Relaxed crystal structures

Bi3AuSe2 (Cmmm), relaxed in r2SCAN+rVV10:
{"group": "Cmmm", "cell": {"a": 3.892, "b": 18.483, "c": 4.491}, "sites": [["Bi", "2a", 0, 0, 0], ["Bi", "4j", 0, 0.3476, 0.5], ["Au", "2c", 0.5, 0, 0.5], ["Se", "4i", 0, 0.159, 0]]}

Bi3Se2Br (Cmmm), relaxed in r2SCAN+rVV10:
{"group": "Cmmm", "cell": {"a": 3.778, "b": 19.419, "c": 4.76}, "sites": [["Bi", "2a", 0, 0, 0], ["Bi", "4j", 0, 0.3175, 0.5], ["Br", "2c", 0.5, 0, 0.5], ["Se", "4i", 0, 0.152, 0]]}

Bi3Se2Br (I4/mmm), no spin, relaxed in r2SCAN+rVV10:
{"group": "I4/mmm", "cell": {"a": 4.313, "c": 19.845}, "sites": [["Bi", "2a", 0, 0, 0], ["Br", "2b", 0, 0, 0.5], ["Se", "4e", 0, 0, 0.1838], ["Bi", "4e", 0, 0, 0.3255]]}

Bi3AuSe2 (I4/mmm), no spin, relaxed in r2SCAN+rVV10:
{"group": "I4/mmm", "cell": {"a": 4.195, "c": 18.8}, "sites": [["Bi", "2a", 0, 0, 0], ["Au", "2b", 0, 0, 0.5], ["Se", "4e", 0, 0, 0.16], ["Bi", "4e", 0, 0, 0.3519]]}
